Relaxed structures: Fm-3m CsF(100) on Fm-3m BaF2(110)

3 cells of CsF(100) on 2 of BaF2(110), with [011] along [1-10]; the film is strained by +3.4% and −2.5% in the plane and +0.0% along its normal. The learned potential PET-MAD placed the film on the substrate, for up to three pairs of terminations. DFT then relaxed up to 6 Å on each side of the interface, with the rest of the substrate held and the rest of the film rigid, and the same atoms of each slab alone.

The interface (18 Ba, 21 Cs and 57 F atoms), relaxed in r2SCAN+rVV10:
96
Lattice="4.3524 0 0 0 12.3104 0 0 0 51.2" pbc="T T F"
F 2.176 1.424 6.531
F 2.177 4.73 6.521
F 2.176 7.579 6.531
F 2.177 10.885 6.521
Ba 4.351 0 6.609
Ba 4.351 6.155 6.609
Ba 2.174 3.079 8.586
Ba 2.174 9.234 8.586
F 0 1.529 8.666
F 4.351 4.629 8.665
F 0 7.684 8.666
F 4.351 10.784 8.665
F 2.175 1.545 10.828
F 2.177 4.61 10.828
F 2.175 7.7 10.828
F 2.177 10.765 10.828
Ba 4.351 0 10.86
Ba 4.351 6.156 10.86
F 0 1.539 13.026
Ba 2.176 3.078 13.026
F 0 4.616 13.026
F 0 7.694 13.026
Ba 2.176 9.233 13.026
F 0 10.772 13.026
Ba 0 0 15.202
F 2.176 1.539 15.202
F 2.176 4.616 15.202
Ba 0 6.155 15.202
F 2.176 7.694 15.202
F 2.176 10.772 15.202
F 0 1.539 17.378
Ba 2.176 3.078 17.378
F 0 4.616 17.378
F 0 7.694 17.378
Ba 2.176 9.233 17.378
F 0 10.772 17.378
Ba 0 6.179 19.549
Ba 0 12.283 19.549
F 2.176 1.523 19.555
F 2.177 4.629 19.556
F 2.176 7.713 19.59
F 2.176 10.747 19.592
F 0.001 1.546 21.712
Ba 2.177 3.075 21.722
F 0.001 4.605 21.716
F 0.001 7.675 21.766
Ba 2.177 9.225 21.847
F 0.001 10.775 21.761
Ba 0.002 0.078 23.835
Ba 0.002 6.062 23.845
F 2.178 1.538 23.878
F 2.178 4.601 23.89
F 2.178 7.556 23.935
F 2.178 10.896 23.924
F 0.004 0.809 26.419
Cs 2.181 3.042 26.363
F 0.004 5.248 26.419
Cs 2.18 11.079 26.842
Cs 2.181 7.256 26.863
F 0.004 9.165 27.001
Cs 0.011 0.989 29.599
F 2.186 3.015 29.593
Cs 0.009 5.035 29.604
F 2.187 7.073 29.775
Cs 0.013 9.171 29.826
F 2.188 11.261 29.768
F 0.009 0.946 32.672
Cs 2.185 2.998 32.672
F 0.009 5.05 32.672
Cs 2.185 7.102 32.672
F 0.009 9.153 32.672
Cs 2.185 11.205 32.672
Cs 0.009 0.946 35.647
F 2.185 2.998 35.647
Cs 0.009 5.05 35.647
F 2.185 7.102 35.647
Cs 0.009 9.153 35.647
F 2.185 11.205 35.647
F 0.009 0.946 38.621
Cs 2.185 2.998 38.621
F 0.009 5.05 38.621
Cs 2.185 7.102 38.621
F 0.009 9.153 38.621
Cs 2.185 11.205 38.621
Cs 0.016 0.955 41.603
Cs 0.016 5.059 41.603
Cs 0.016 9.162 41.603
F 2.182 3.007 41.668
F 2.182 7.11 41.668
F 2.182 11.214 41.668
F 0.003 0.948 44.503
F 0.003 5.051 44.503
F 0.003 9.155 44.503
Cs 2.182 3.001 44.609
Cs 2.182 7.104 44.609
Cs 2.182 11.208 44.609

The strained slab of Fm-3m CsF(100) alone (21 Cs and 21 F atoms), relaxed in r2SCAN+rVV10:
42
Lattice="4.3524 0 0 0 12.3104 0 0 0 32" pbc="T T F"
Cs 2.178 3.004 7.027
Cs 2.178 7.106 7.032
Cs 2.179 11.215 7.029
F 4.351 0.956 7.132
F 4.35 5.053 7.134
F 4.351 9.16 7.14
Cs 0.007 0.954 10.041
F 2.178 3.006 9.982
Cs 0.007 5.045 10.042
F 2.179 7.106 9.985
F 2.179 11.219 9.984
Cs 0.009 9.158 10.054
F 0.013 0.925 13.036
Cs 2.189 2.977 13.036
F 0.013 5.028 13.036
Cs 2.189 7.08 13.036
F 0.013 9.132 13.036
Cs 2.189 11.184 13.036
Cs 0.013 0.925 16.011
F 2.189 2.977 16.011
Cs 0.013 5.028 16.011
F 2.189 7.08 16.011
Cs 0.013 9.132 16.011
F 2.189 11.184 16.011
F 0.013 0.925 18.985
Cs 2.189 2.977 18.985
F 0.013 5.028 18.985
Cs 2.189 7.08 18.985
F 0.013 9.132 18.985
Cs 2.189 11.184 18.985
Cs 0.02 0.934 21.967
F 2.186 2.986 22.032
Cs 0.02 5.037 21.967
F 2.186 7.089 22.032
Cs 0.02 9.141 21.967
F 2.186 11.193 22.032
F 0.006 0.927 24.867
F 0.006 5.03 24.867
F 0.006 9.134 24.867
Cs 2.186 2.979 24.973
Cs 2.186 7.083 24.973
Cs 2.186 11.186 24.973
